Relaxed structures from a DFT study of these cases:
- a 2-atom Rh cluster on Ta(110)
- a single Rh adatom on Ta(110)
- a 3-atom Rh cluster on Ta(110)
- a 4-atom Rh cluster on Ta(110)
- a 5-atom Rh cluster on Ta(110)
- a 6-atom Rh cluster on Ta(110)

They can include metastable forms and reference structures, such as a clean host or a free molecule. Learned potentials proposed many of the starting structures, and made any amorphous part.

A slab (RhTa96), relaxed in r2SCAN+rVV10 with the first 48 atoms held:
97
Lattice="11.4114 -8.0691 0 7.6076 10.7588 0 0 0 25.5" pbc="T T F"
Ta 7.608 -5.379 2
Ta 10.46 -5.379 2
Ta 3.804 -2.69 2
Ta 6.657 -2.69 2
Ta 9.51 -2.69 2
Ta 12.362 -2.69 2
Ta 0 0 2
Ta 2.853 0 2
Ta 5.706 0 2
Ta 8.559 0 2
Ta 11.411 0 2
Ta 14.264 0 2
Ta 1.902 2.69 2
Ta 4.755 2.69 2
Ta 7.608 2.69 2
Ta 10.46 2.69 2
Ta 13.313 2.69 2
Ta 16.166 2.69 2
Ta 3.804 5.379 2
Ta 6.657 5.379 2
Ta 9.51 5.379 2
Ta 12.362 5.379 2
Ta 5.706 8.069 2
Ta 8.559 8.069 2
Ta 9.51 -6.724 4.329
Ta 5.706 -4.035 4.329
Ta 8.559 -4.035 4.329
Ta 11.411 -4.035 4.329
Ta 1.902 -1.345 4.329
Ta 4.755 -1.345 4.329
Ta 7.608 -1.345 4.329
Ta 10.46 -1.345 4.329
Ta 13.313 -1.345 4.329
Ta 0.951 1.345 4.329
Ta 3.804 1.345 4.329
Ta 6.657 1.345 4.329
Ta 9.51 1.345 4.329
Ta 12.362 1.345 4.329
Ta 15.215 1.345 4.329
Ta 2.853 4.035 4.329
Ta 5.706 4.035 4.329
Ta 8.559 4.035 4.329
Ta 11.411 4.035 4.329
Ta 14.264 4.035 4.329
Ta 4.755 6.724 4.329
Ta 7.608 6.724 4.329
Ta 10.46 6.724 4.329
Ta 6.657 9.414 4.329
Ta 7.61 -5.376 6.647
Ta 9.507 -2.693 6.648
Ta 12.36 -2.689 6.647
Ta 15.212 -2.688 6.644
Ta 2.853 0 6.611
Ta 8.56 -0.002 6.647
Ta 11.411 0 6.64
Ta 14.265 0 6.636
Ta 17.114 0.003 6.644
Ta 4.768 2.71 6.613
Ta 7.611 2.687 6.643
Ta 10.46 2.69 6.636
Ta 13.313 2.69 6.64
Ta 16.165 2.692 6.647
Ta 6.657 5.38 6.643
Ta 9.513 5.378 6.643
Ta 12.365 5.379 6.647
Ta 8.544 8.05 6.613
Ta 10.467 -5.385 6.66
Ta 3.802 -2.687 6.658
Ta 6.65 -2.685 6.66
Ta 0.003 0 6.657
Ta 5.703 0.001 6.658
Ta 1.902 2.687 6.657
Ta 9.496 -6.711 8.892
Ta 5.723 -4.041 8.893
Ta 8.559 -4.035 8.89
Ta 11.394 -4.026 8.892
Ta 14.231 -4.003 8.889
Ta 7.62 -1.359 8.893
Ta 10.467 -1.335 8.869
Ta 13.318 -1.337 8.875
Ta 6.697 1.325 8.889
Ta 12.362 1.345 8.877
Ta 15.21 1.338 8.875
Ta 3.83 1.385 8.863
Ta 9.516 1.35 8.875
Ta 18.028 1.365 8.889
Ta 5.703 4.032 8.869
Ta 8.559 4.034 8.871
Ta 11.408 4.027 8.874
Ta 14.257 4.025 8.869
Ta 4.754 6.725 8.872
Ta 7.61 6.728 8.869
Ta 10.492 6.694 8.889
Ta 9.481 9.376 8.863
Ta 4.734 -1.33 8.954
Ta 0.971 1.331 8.956
Rh 2.853 0 10.635

A slab (RhTa96), relaxed in RPBE with the first 48 atoms held:
97
Lattice="11.5673 -8.1793 0 7.7115 10.9058 0 0 0 25.8483" pbc="T T F"
Ta 7.712 -5.453 2.027
Ta 10.603 -5.452 2.027
Ta 3.856 -2.727 2.027
Ta 6.748 -2.727 2.027
Ta 9.64 -2.727 2.027
Ta 12.531 -2.727 2.027
Ta 0 0 2.027
Ta 2.892 0 2.027
Ta 5.784 0 2.027
Ta 8.676 0 2.027
Ta 11.567 0 2.027
Ta 14.459 0 2.027
Ta 1.928 2.727 2.027
Ta 4.82 2.727 2.027
Ta 7.712 2.727 2.027
Ta 10.603 2.727 2.027
Ta 13.495 2.727 2.027
Ta 16.387 2.727 2.027
Ta 3.856 5.452 2.027
Ta 6.748 5.452 2.027
Ta 9.64 5.452 2.027
Ta 12.531 5.452 2.027
Ta 5.784 8.179 2.027
Ta 8.676 8.179 2.027
Ta 9.64 -6.816 4.388
Ta 5.784 -4.09 4.388
Ta 8.676 -4.09 4.388
Ta 11.567 -4.09 4.388
Ta 1.928 -1.363 4.388
Ta 4.82 -1.363 4.388
Ta 7.712 -1.363 4.388
Ta 10.603 -1.363 4.388
Ta 13.495 -1.363 4.388
Ta 0.964 1.363 4.388
Ta 3.856 1.363 4.388
Ta 6.748 1.363 4.388
Ta 9.64 1.363 4.388
Ta 12.531 1.363 4.388
Ta 15.423 1.363 4.388
Ta 2.892 4.09 4.388
Ta 5.784 4.09 4.388
Ta 8.676 4.09 4.388
Ta 11.567 4.09 4.388
Ta 14.459 4.09 4.388
Ta 4.82 6.816 4.388
Ta 7.712 6.816 4.388
Ta 10.603 6.816 4.388
Ta 6.748 9.542 4.388
Ta 7.714 -5.45 6.74
Ta 6.741 -2.722 6.75
Ta 9.637 -2.73 6.74
Ta 12.529 -2.727 6.739
Ta 15.42 -2.725 6.735
Ta 2.892 0 6.708
Ta 8.676 -0.002 6.739
Ta 11.568 0 6.732
Ta 14.46 0 6.728
Ta 17.348 0.003 6.735
Ta 4.834 2.746 6.706
Ta 7.715 2.724 6.735
Ta 10.603 2.727 6.729
Ta 13.495 2.726 6.732
Ta 16.387 2.729 6.739
Ta 6.748 5.453 6.734
Ta 9.643 5.451 6.735
Ta 12.534 5.453 6.739
Ta 8.662 8.16 6.706
Ta 10.61 -5.458 6.75
Ta 3.855 -2.723 6.75
Ta 0.004 0 6.75
Ta 5.78 0 6.75
Ta 1.929 2.723 6.75
Ta 9.632 -6.802 9.001
Ta 5.799 -4.091 9.001
Ta 8.675 -4.089 9
Ta 11.552 -4.087 9.001
Ta 14.429 -4.063 8.996
Ta 7.718 -1.377 9.001
Ta 10.609 -1.355 8.981
Ta 13.497 -1.356 8.986
Ta 16.385 -1.362 8.983
Ta 6.784 1.344 8.996
Ta 3.88 1.397 8.993
Ta 9.646 1.367 8.986
Ta 12.531 1.363 8.988
Ta 15.417 1.359 8.986
Ta 18.28 1.383 8.996
Ta 5.782 4.087 8.977
Ta 8.678 4.088 8.983
Ta 11.566 4.083 8.986
Ta 14.453 4.082 8.981
Ta 7.714 6.819 8.978
Ta 10.634 6.789 8.996
Ta 9.616 9.508 8.993
Ta 4.793 -1.344 9.071
Ta 0.99 1.345 9.07
Rh 2.888 0.003 10.801

A slab (RhTa96), relaxed in PBEsol with the first 48 atoms held:
97
Lattice="11.3674 -8.038 0 7.5783 10.7173 0 0 0 25.4016" pbc="T T F"
Ta 7.579 -5.358 1.992
Ta 10.42 -5.358 1.992
Ta 3.789 -2.68 1.992
Ta 6.631 -2.68 1.992
Ta 9.473 -2.68 1.992
Ta 12.314 -2.68 1.992
Ta 0 0 1.992
Ta 2.842 0 1.992
Ta 5.684 0 1.992
Ta 8.526 0 1.992
Ta 11.367 0 1.992
Ta 14.209 0 1.992
Ta 1.895 2.68 1.992
Ta 4.737 2.68 1.992
Ta 7.579 2.68 1.992
Ta 10.42 2.68 1.992
Ta 13.262 2.68 1.992
Ta 16.104 2.68 1.992
Ta 3.789 5.358 1.992
Ta 6.631 5.358 1.992
Ta 9.473 5.358 1.992
Ta 12.314 5.358 1.992
Ta 5.684 8.038 1.992
Ta 8.526 8.038 1.992
Ta 9.473 -6.698 4.312
Ta 5.684 -4.019 4.312
Ta 8.526 -4.019 4.312
Ta 11.367 -4.019 4.312
Ta 1.895 -1.34 4.312
Ta 4.737 -1.34 4.312
Ta 7.579 -1.34 4.312
Ta 10.42 -1.34 4.312
Ta 13.262 -1.34 4.312
Ta 0.947 1.34 4.312
Ta 3.789 1.34 4.312
Ta 6.631 1.34 4.312
Ta 9.473 1.34 4.312
Ta 12.314 1.34 4.312
Ta 15.156 1.34 4.312
Ta 2.842 4.019 4.312
Ta 5.684 4.019 4.312
Ta 8.526 4.019 4.312
Ta 11.367 4.019 4.312
Ta 14.209 4.019 4.312
Ta 4.737 6.698 4.312
Ta 7.579 6.698 4.312
Ta 10.42 6.698 4.312
Ta 6.631 9.378 4.312
Ta 7.581 -5.355 6.62
Ta 10.427 -5.364 6.633
Ta 3.788 -2.677 6.631
Ta 6.624 -2.674 6.633
Ta 9.47 -2.683 6.621
Ta 12.312 -2.679 6.62
Ta 15.153 -2.677 6.617
Ta 0.003 0.001 6.63
Ta 2.842 0 6.584
Ta 5.681 0.001 6.631
Ta 8.526 -0.002 6.62
Ta 11.367 0 6.613
Ta 14.21 0 6.609
Ta 17.048 0.003 6.617
Ta 1.895 2.677 6.631
Ta 4.75 2.7 6.587
Ta 7.581 2.677 6.616
Ta 10.42 2.679 6.609
Ta 13.262 2.679 6.613
Ta 16.102 2.681 6.62
Ta 6.631 5.359 6.616
Ta 9.476 5.357 6.616
Ta 12.317 5.359 6.62
Ta 8.511 8.019 6.587
Ta 10.427 -1.33 8.832
Ta 13.267 -1.332 8.838
Ta 9.479 1.345 8.838
Ta 12.314 1.34 8.84
Ta 15.151 1.333 8.838
Ta 3.815 1.38 8.826
Ta 5.681 4.016 8.832
Ta 8.526 4.018 8.834
Ta 11.364 4.011 8.838
Ta 14.202 4.009 8.832
Ta 4.736 6.699 8.836
Ta 7.58 6.702 8.832
Ta 9.444 9.34 8.826
Ta 9.459 -6.685 8.856
Ta 5.701 -4.026 8.856
Ta 8.526 -4.02 8.853
Ta 11.35 -4.011 8.856
Ta 14.176 -3.988 8.852
Ta 7.591 -1.354 8.856
Ta 4.715 -1.325 8.916
Ta 0.968 1.325 8.918
Ta 6.671 1.32 8.852
Ta 17.958 1.36 8.852
Ta 10.452 6.668 8.852
Rh 2.842 0 10.591

A slab (Rh2Ta96), relaxed in r2SCAN+rVV10 with the first 48 atoms held:
98
Lattice="11.4114 -8.0691 0 7.6076 10.7588 0 0 0 25.5" pbc="T T F"
Ta 7.608 -5.379 2
Ta 10.46 -5.379 2
Ta 3.804 -2.69 2
Ta 6.657 -2.69 2
Ta 9.51 -2.69 2
Ta 12.362 -2.69 2
Ta 0 0 2
Ta 2.853 0 2
Ta 5.706 0 2
Ta 8.559 0 2
Ta 11.411 0 2
Ta 14.264 0 2
Ta 1.902 2.69 2
Ta 4.755 2.69 2
Ta 7.608 2.69 2
Ta 10.46 2.69 2
Ta 13.313 2.69 2
Ta 16.166 2.69 2
Ta 3.804 5.379 2
Ta 6.657 5.379 2
Ta 9.51 5.379 2
Ta 12.362 5.379 2
Ta 5.706 8.069 2
Ta 8.559 8.069 2
Ta 9.51 -6.724 4.329
Ta 5.706 -4.035 4.329
Ta 8.559 -4.035 4.329
Ta 11.411 -4.035 4.329
Ta 1.902 -1.345 4.329
Ta 4.755 -1.345 4.329
Ta 7.608 -1.345 4.329
Ta 10.46 -1.345 4.329
Ta 13.313 -1.345 4.329
Ta 0.951 1.345 4.329
Ta 3.804 1.345 4.329
Ta 6.657 1.345 4.329
Ta 9.51 1.345 4.329
Ta 12.362 1.345 4.329
Ta 15.215 1.345 4.329
Ta 2.853 4.035 4.329
Ta 5.706 4.035 4.329
Ta 8.559 4.035 4.329
Ta 11.411 4.035 4.329
Ta 14.264 4.035 4.329
Ta 4.755 6.724 4.329
Ta 7.608 6.724 4.329
Ta 10.46 6.724 4.329
Ta 6.657 9.414 4.329
Ta 10.454 -5.382 6.646
Ta 13.311 -5.376 6.64
Ta 6.658 -2.693 6.648
Ta 9.511 -2.691 6.634
Ta 12.359 -2.685 6.637
Ta 15.195 -2.713 6.61
Ta 0.017 0.018 6.638
Ta 2.874 0.023 6.61
Ta 5.71 -0.005 6.637
Ta 8.559 0.001 6.634
Ta 11.411 0.004 6.648
Ta 4.758 2.686 6.64
Ta 7.615 2.692 6.646
Ta 6.641 5.362 6.638
Ta 5.705 8.066 6.617
Ta 8.559 8.072 6.616
Ta 14.268 0.004 6.661
Ta 10.466 2.693 6.653
Ta 13.321 2.689 6.666
Ta 16.172 2.681 6.668
Ta 9.504 5.388 6.668
Ta 12.355 5.38 6.667
Ta 15.21 5.376 6.653
Ta 11.408 8.065 6.66
Ta 12.344 -6.686 8.891
Ta 5.723 -4.043 8.896
Ta 8.569 -4.018 8.869
Ta 11.412 -4.028 8.872
Ta 14.264 -4.03 8.868
Ta 4.796 -1.372 8.893
Ta 10.459 -1.357 8.879
Ta 16.119 -1.389 8.867
Ta 1.949 -1.3 8.866
Ta 7.612 -1.333 8.88
Ta 13.273 -1.318 8.893
Ta 3.805 1.341 8.868
Ta 6.657 1.338 8.872
Ta 9.5 1.328 8.869
Ta 12.347 1.354 8.895
Ta 5.726 3.997 8.89
Ta 8.602 4.019 8.896
Ta 11.427 4.025 8.911
Ta 14.249 4.044 8.909
Ta 17.074 4.049 8.896
Ta 7.582 6.708 8.915
Ta 6.683 9.43 8.916
Ta 15.235 1.335 8.981
Ta 10.443 6.734 8.982
Rh 17.057 -0.03 10.674
Rh 8.634 8.09 10.673

A slab (Rh2Ta96), relaxed in r2SCAN+rVV10 with the first 48 atoms held:
98
Lattice="11.4114 -8.0691 0 7.6076 10.7588 0 0 0 25.5" pbc="T T F"
Ta 7.608 -5.379 2
Ta 10.46 -5.379 2
Ta 3.804 -2.69 2
Ta 6.657 -2.69 2
Ta 9.51 -2.69 2
Ta 12.362 -2.69 2
Ta 0 0 2
Ta 2.853 0 2
Ta 5.706 0 2
Ta 8.559 0 2
Ta 11.411 0 2
Ta 14.264 0 2
Ta 1.902 2.69 2
Ta 4.755 2.69 2
Ta 7.608 2.69 2
Ta 10.46 2.69 2
Ta 13.313 2.69 2
Ta 16.166 2.69 2
Ta 3.804 5.379 2
Ta 6.657 5.379 2
Ta 9.51 5.379 2
Ta 12.362 5.379 2
Ta 5.706 8.069 2
Ta 8.559 8.069 2
Ta 9.51 -6.724 4.329
Ta 5.706 -4.035 4.329
Ta 8.559 -4.035 4.329
Ta 11.411 -4.035 4.329
Ta 1.902 -1.345 4.329
Ta 4.755 -1.345 4.329
Ta 7.608 -1.345 4.329
Ta 10.46 -1.345 4.329
Ta 13.313 -1.345 4.329
Ta 0.951 1.345 4.329
Ta 3.804 1.345 4.329
Ta 6.657 1.345 4.329
Ta 9.51 1.345 4.329
Ta 12.362 1.345 4.329
Ta 15.215 1.345 4.329
Ta 2.853 4.035 4.329
Ta 5.706 4.035 4.329
Ta 8.559 4.035 4.329
Ta 11.411 4.035 4.329
Ta 14.264 4.035 4.329
Ta 4.755 6.724 4.329
Ta 7.608 6.724 4.329
Ta 10.46 6.724 4.329
Ta 6.657 9.414 4.329
Ta 10.453 -5.382 6.645
Ta 13.309 -5.375 6.639
Ta 6.657 -2.693 6.647
Ta 9.508 -2.69 6.633
Ta 12.358 -2.685 6.636
Ta 15.195 -2.712 6.611
Ta 0.017 0.018 6.637
Ta 2.873 0.022 6.612
Ta 5.709 -0.004 6.638
Ta 8.557 0.001 6.634
Ta 11.41 0.004 6.648
Ta 4.757 2.686 6.641
Ta 7.615 2.692 6.647
Ta 6.642 5.361 6.638
Ta 5.705 8.066 6.617
Ta 8.56 8.073 6.618
Ta 14.268 0.004 6.659
Ta 10.467 2.692 6.653
Ta 13.322 2.688 6.665
Ta 16.171 2.681 6.667
Ta 9.504 5.388 6.667
Ta 12.355 5.379 6.668
Ta 15.21 5.376 6.653
Ta 11.408 8.065 6.662
Ta 12.34 -6.687 8.889
Ta 5.723 -4.044 8.895
Ta 8.567 -4.019 8.869
Ta 11.413 -4.026 8.872
Ta 14.261 -4.029 8.867
Ta 4.796 -1.369 8.895
Ta 10.456 -1.356 8.879
Ta 16.122 -1.387 8.868
Ta 1.949 -1.299 8.869
Ta 7.606 -1.334 8.88
Ta 13.274 -1.319 8.893
Ta 3.804 1.341 8.87
Ta 6.655 1.34 8.873
Ta 9.501 1.328 8.869
Ta 12.349 1.352 8.896
Ta 5.725 3.997 8.89
Ta 8.602 4.019 8.897
Ta 11.429 4.022 8.912
Ta 14.252 4.041 8.909
Ta 17.075 4.049 8.893
Ta 7.583 6.71 8.916
Ta 6.684 9.431 8.912
Ta 15.233 1.331 8.982
Ta 10.444 6.731 8.982
Rh 17.076 -0.037 10.671
Rh 8.665 8.072 10.676

A slab (Rh2Ta96), relaxed in r2SCAN+rVV10 with the first 48 atoms held:
98
Lattice="11.4114 -8.0691 0 7.6076 10.7588 0 0 0 25.5" pbc="T T F"
Ta 7.608 -5.379 2
Ta 10.46 -5.379 2
Ta 3.804 -2.69 2
Ta 6.657 -2.69 2
Ta 9.51 -2.69 2
Ta 12.362 -2.69 2
Ta 0 0 2
Ta 2.853 0 2
Ta 5.706 0 2
Ta 8.559 0 2
Ta 11.411 0 2
Ta 14.264 0 2
Ta 1.902 2.69 2
Ta 4.755 2.69 2
Ta 7.608 2.69 2
Ta 10.46 2.69 2
Ta 13.313 2.69 2
Ta 16.166 2.69 2
Ta 3.804 5.379 2
Ta 6.657 5.379 2
Ta 9.51 5.379 2
Ta 12.362 5.379 2
Ta 5.706 8.069 2
Ta 8.559 8.069 2
Ta 9.51 -6.724 4.329
Ta 5.706 -4.035 4.329
Ta 8.559 -4.035 4.329
Ta 11.411 -4.035 4.329
Ta 1.902 -1.345 4.329
Ta 4.755 -1.345 4.329
Ta 7.608 -1.345 4.329
Ta 10.46 -1.345 4.329
Ta 13.313 -1.345 4.329
Ta 0.951 1.345 4.329
Ta 3.804 1.345 4.329
Ta 6.657 1.345 4.329
Ta 9.51 1.345 4.329
Ta 12.362 1.345 4.329
Ta 15.215 1.345 4.329
Ta 2.853 4.035 4.329
Ta 5.706 4.035 4.329
Ta 8.559 4.035 4.329
Ta 11.411 4.035 4.329
Ta 14.264 4.035 4.329
Ta 4.755 6.724 4.329
Ta 7.608 6.724 4.329
Ta 10.46 6.724 4.329
Ta 6.657 9.414 4.329
Ta 12.358 -2.689 6.648
Ta 15.209 -2.688 6.638
Ta 2.856 0.002 6.616
Ta 5.718 0.021 6.638
Ta 8.559 -0.007 6.646
Ta 11.41 0 6.634
Ta 14.265 0 6.634
Ta 17.117 0.008 6.646
Ta 4.769 2.717 6.61
Ta 7.612 2.689 6.64
Ta 10.466 2.688 6.637
Ta 13.317 2.69 6.648
Ta 6.652 5.381 6.641
Ta 9.495 5.352 6.61
Ta 8.547 8.048 6.639
Ta 11.409 8.068 6.617
Ta 7.605 -5.372 6.667
Ta 10.463 -5.387 6.667
Ta 6.646 -2.687 6.668
Ta 9.508 -2.696 6.654
Ta 0.01 -0.003 6.668
Ta 1.899 2.684 6.66
Ta 16.167 2.697 6.653
Ta 12.365 5.385 6.661
Ta 9.492 -6.713 8.911
Ta 8.571 -4.044 8.91
Ta 11.396 -4.021 8.897
Ta 14.222 -4.006 8.893
Ta 7.635 -1.381 8.896
Ta 4.761 -1.313 8.913
Ta 10.473 -1.329 8.87
Ta 13.324 -1.338 8.88
Ta 16.16 -1.346 8.872
Ta 6.701 1.34 8.891
Ta 9.515 1.347 8.873
Ta 12.351 1.339 8.88
Ta 15.203 1.331 8.87
Ta 3.83 1.405 8.867
Ta 18.04 1.381 8.897
Ta 5.7 4.033 8.869
Ta 8.563 4.035 8.868
Ta 11.451 4.005 8.893
Ta 14.276 4.024 8.896
Ta 7.564 6.729 8.891
Ta 10.434 6.664 8.866
Ta 9.504 9.386 8.917
Ta 5.689 -4.018 8.981
Ta 0.963 1.332 8.982
Rh 2.838 0.087 10.675
Rh 11.396 8.008 10.671

A slab (Rh2Ta96), relaxed in RPBE with the first 48 atoms held:
98
Lattice="11.5673 -8.1793 0 7.7115 10.9058 0 0 0 25.8483" pbc="T T F"
Ta 7.712 -5.453 2.027
Ta 10.603 -5.452 2.027
Ta 3.856 -2.727 2.027
Ta 6.748 -2.727 2.027
Ta 9.64 -2.727 2.027
Ta 12.531 -2.727 2.027
Ta 0 0 2.027
Ta 2.892 0 2.027
Ta 5.784 0 2.027
Ta 8.676 0 2.027
Ta 11.567 0 2.027
Ta 14.459 0 2.027
Ta 1.928 2.727 2.027
Ta 4.82 2.727 2.027
Ta 7.712 2.727 2.027
Ta 10.603 2.727 2.027
Ta 13.495 2.727 2.027
Ta 16.387 2.727 2.027
Ta 3.856 5.452 2.027
Ta 6.748 5.452 2.027
Ta 9.64 5.452 2.027
Ta 12.531 5.452 2.027
Ta 5.784 8.179 2.027
Ta 8.676 8.179 2.027
Ta 9.64 -6.816 4.388
Ta 5.784 -4.09 4.388
Ta 8.676 -4.09 4.388
Ta 11.567 -4.09 4.388
Ta 1.928 -1.363 4.388
Ta 4.82 -1.363 4.388
Ta 7.712 -1.363 4.388
Ta 10.603 -1.363 4.388
Ta 13.495 -1.363 4.388
Ta 0.964 1.363 4.388
Ta 3.856 1.363 4.388
Ta 6.748 1.363 4.388
Ta 9.64 1.363 4.388
Ta 12.531 1.363 4.388
Ta 15.423 1.363 4.388
Ta 2.892 4.09 4.388
Ta 5.784 4.09 4.388
Ta 8.676 4.09 4.388
Ta 11.567 4.09 4.388
Ta 14.459 4.09 4.388
Ta 4.82 6.816 4.388
Ta 7.712 6.816 4.388
Ta 10.603 6.816 4.388
Ta 6.748 9.542 4.388
Ta 10.597 -5.455 6.737
Ta 13.492 -5.448 6.73
Ta 6.748 -2.73 6.739
Ta 9.639 -2.727 6.726
Ta 12.527 -2.722 6.729
Ta 15.403 -2.748 6.702
Ta 0.016 0.017 6.727
Ta 2.912 0.021 6.702
Ta 5.788 -0.005 6.729
Ta 8.675 0.001 6.726
Ta 11.567 0.003 6.739
Ta 4.823 2.722 6.73
Ta 7.719 2.729 6.737
Ta 10.609 2.73 6.745
Ta 6.732 5.436 6.727
Ta 15.418 5.45 6.745
Ta 5.785 8.175 6.712
Ta 8.675 8.183 6.712
Ta 14.465 0.004 6.752
Ta 13.503 2.726 6.756
Ta 16.394 2.717 6.757
Ta 9.633 5.463 6.757
Ta 12.524 5.453 6.756
Ta 11.561 8.175 6.752
Ta 12.514 -6.782 8.994
Ta 8.684 -4.074 8.98
Ta 11.565 -4.083 8.982
Ta 14.458 -4.084 8.977
Ta 4.858 -1.389 8.998
Ta 7.714 -1.353 8.99
Ta 10.601 -1.374 8.99
Ta 16.342 -1.404 8.991
Ta 1.973 -1.323 8.992
Ta 13.457 -1.338 8.998
Ta 9.631 1.348 8.98
Ta 3.857 1.358 8.977
Ta 6.75 1.356 8.982
Ta 12.522 1.373 9.003
Ta 5.801 4.055 8.995
Ta 8.715 4.081 9.002
Ta 11.58 4.085 9.017
Ta 14.447 4.093 9.017
Ta 17.312 4.098 9.002
Ta 7.683 6.806 9.044
Ta 13.506 6.806 9.003
Ta 6.778 9.554 9.043
Ta 15.45 1.353 9.093
Ta 10.578 6.826 9.094
Rh 17.267 -0.017 10.835
Rh 8.772 8.188 10.836

A slab (Rh2Ta96), relaxed in PBEsol with the first 48 atoms held:
98
Lattice="11.3674 -8.038 0 7.5783 10.7173 0 0 0 25.4016" pbc="T T F"
Ta 7.579 -5.358 1.992
Ta 10.42 -5.358 1.992
Ta 3.789 -2.68 1.992
Ta 6.631 -2.68 1.992
Ta 9.473 -2.68 1.992
Ta 12.314 -2.68 1.992
Ta 0 0 1.992
Ta 2.842 0 1.992
Ta 5.684 0 1.992
Ta 8.526 0 1.992
Ta 11.367 0 1.992
Ta 14.209 0 1.992
Ta 1.895 2.68 1.992
Ta 4.737 2.68 1.992
Ta 7.579 2.68 1.992
Ta 10.42 2.68 1.992
Ta 13.262 2.68 1.992
Ta 16.104 2.68 1.992
Ta 3.789 5.358 1.992
Ta 6.631 5.358 1.992
Ta 9.473 5.358 1.992
Ta 12.314 5.358 1.992
Ta 5.684 8.038 1.992
Ta 8.526 8.038 1.992
Ta 9.473 -6.698 4.312
Ta 5.684 -4.019 4.312
Ta 8.526 -4.019 4.312
Ta 11.367 -4.019 4.312
Ta 1.895 -1.34 4.312
Ta 4.737 -1.34 4.312
Ta 7.579 -1.34 4.312
Ta 10.42 -1.34 4.312
Ta 13.262 -1.34 4.312
Ta 0.947 1.34 4.312
Ta 3.789 1.34 4.312
Ta 6.631 1.34 4.312
Ta 9.473 1.34 4.312
Ta 12.314 1.34 4.312
Ta 15.156 1.34 4.312
Ta 2.842 4.019 4.312
Ta 5.684 4.019 4.312
Ta 8.526 4.019 4.312
Ta 11.367 4.019 4.312
Ta 14.209 4.019 4.312
Ta 4.737 6.698 4.312
Ta 7.579 6.698 4.312
Ta 10.42 6.698 4.312
Ta 6.631 9.378 4.312
Ta 10.412 -5.36 6.617
Ta 13.259 -5.355 6.611
Ta 6.632 -2.683 6.62
Ta 9.472 -2.68 6.607
Ta 12.31 -2.674 6.61
Ta 15.137 -2.7 6.586
Ta 0.015 0.017 6.608
Ta 2.862 0.021 6.586
Ta 5.688 -0.006 6.61
Ta 8.526 0.001 6.607
Ta 11.367 0.003 6.62
Ta 14.215 0.006 6.633
Ta 4.74 2.675 6.611
Ta 7.586 2.681 6.617
Ta 10.427 2.682 6.626
Ta 13.27 2.679 6.638
Ta 16.108 2.671 6.64
Ta 6.617 5.342 6.608
Ta 9.468 5.367 6.641
Ta 12.306 5.359 6.639
Ta 15.15 5.356 6.626
Ta 5.683 8.036 6.594
Ta 8.526 8.04 6.594
Ta 11.362 8.031 6.633
Ta 12.297 -6.665 8.844
Ta 8.529 -4.004 8.831
Ta 11.364 -4.014 8.831
Ta 14.206 -4.015 8.828
Ta 4.771 -1.366 8.849
Ta 16.057 -1.382 8.838
Ta 1.942 -1.298 8.839
Ta 7.581 -1.33 8.84
Ta 10.417 -1.349 8.84
Ta 13.227 -1.313 8.849
Ta 3.793 1.336 8.828
Ta 6.634 1.334 8.831
Ta 9.469 1.325 8.831
Ta 5.702 3.985 8.844
Ta 12.307 1.349 8.855
Ta 15.185 1.326 8.946
Ta 8.567 4.003 8.853
Ta 11.38 4.013 8.868
Ta 14.197 4.024 8.868
Ta 17.01 4.034 8.853
Ta 7.55 6.676 8.885
Ta 10.392 6.712 8.946
Ta 13.27 6.689 8.855
Ta 6.66 9.401 8.884
Rh 5.654 7.998 10.643
Rh 8.563 8.074 10.644
